Relaxed structures: In0.5Al0.5As0.9375Sb0.0625/In0.5Al0.5As0.75Sb0.25 on InP(001)

Each layer is strained to the substrate's lattice, and an alloy is one quasirandom cell.

A superlattice of the two layers (Al22As42In26Sb6), relaxed in r2SCAN:
96
Lattice="8.3226 0 0 0 8.3226 0 0 0 36.0044" pbc="T T T"
Al 4.146 4.209 0.749
In 0.004 8.277 0.659
In 4.17 8.272 0.731
In 0.038 4.203 0.753
As 6.145 4.198 2.157
As 2.2 4.268 2.245
As 2.065 8.22 2.296
As 6.27 8.302 2.262
In 2.1 2.1 3.735
In 6.222 2.122 3.741
Al 2.111 6.224 3.738
In 6.215 6.214 3.809
As 0.127 6.132 5.192
As 4.158 2.079 5.346
As 0.003 2.183 5.293
As 4.033 6.248 5.289
Al 0.041 4.19 6.689
Al 4.125 4.167 6.654
In 0.044 8.288 6.706
Al 4.127 8.32 6.661
As 6.225 4.25 7.971
As 2.103 4.141 8.093
As 6.115 8.241 8.079
As 2.222 0.024 8.202
Al 6.1 6.212 9.444
In 6.214 2.114 9.545
Al 2.211 6.213 9.461
Al 2.121 2.113 9.551
Sb 8.313 6.266 10.848
As 0.117 2.064 10.958
As 4.159 6.124 10.955
As 4.053 2.186 11.061
Al 4.134 4.182 12.488
In 4.122 8.289 12.479
In 0.055 0.048 12.621
In 0.037 4.117 12.552
As 6.127 4.131 13.917
As 2.208 4.268 14.023
As 6.201 0.033 14.053
As 2.141 8.23 14.201
In 6.206 6.201 15.515
In 6.166 2.127 15.601
In 2.148 2.151 15.579
Al 2.13 6.182 15.568
As 0.09 6.182 16.934
As 0.005 2.127 17.067
As 4.083 6.11 17.076
As 4.146 2.197 17.255
In 0.068 8.274 18.499
In 4.1 8.263 18.581
Al 4.156 4.209 18.651
In 8.304 4.202 18.654
As 2.177 4.269 20.09
As 6.124 4.194 20.173
As 2.057 8.209 20.179
Sb 6.271 8.309 20.266
In 2.087 2.104 21.568
Al 2.098 6.209 21.584
Al 6.213 2.218 21.664
Al 6.211 6.119 21.709
As 0.037 6.116 22.967
As 4.221 2.096 23.107
As 8.241 2.196 23.057
As 4.11 6.228 23.059
Al 4.097 0.002 24.432
Al 0.08 4.182 24.478
Al 4.083 4.161 24.451
In 0.021 8.29 24.488
As 2.097 4.132 25.858
As 2.195 0.033 25.956
Sb 6.229 4.229 25.985
Sb 6.098 8.257 26.117
In 2.195 6.201 27.453
In 2.125 2.129 27.559
Al 6.081 6.192 27.692
In 6.227 2.128 27.787
Sb 8.278 6.242 29.073
As 0.084 2.103 29.208
As 4.179 6.091 29.197
As 4.1 2.207 29.303
In 4.109 8.283 30.653
In 0.087 0.052 30.797
In 8.318 4.132 30.84
Al 4.159 4.177 30.773
As 2.198 4.261 32.247
As 6.123 4.141 32.319
Sb 6.203 0.029 32.443
As 2.147 8.216 32.365
Al 2.125 6.197 33.749
In 2.146 2.112 33.756
Al 6.208 6.106 33.808
Al 6.182 2.227 33.886
As 0.021 6.193 35.059
As 8.264 2.123 35.188
As 4.149 6.12 35.199
As 4.221 2.197 35.361
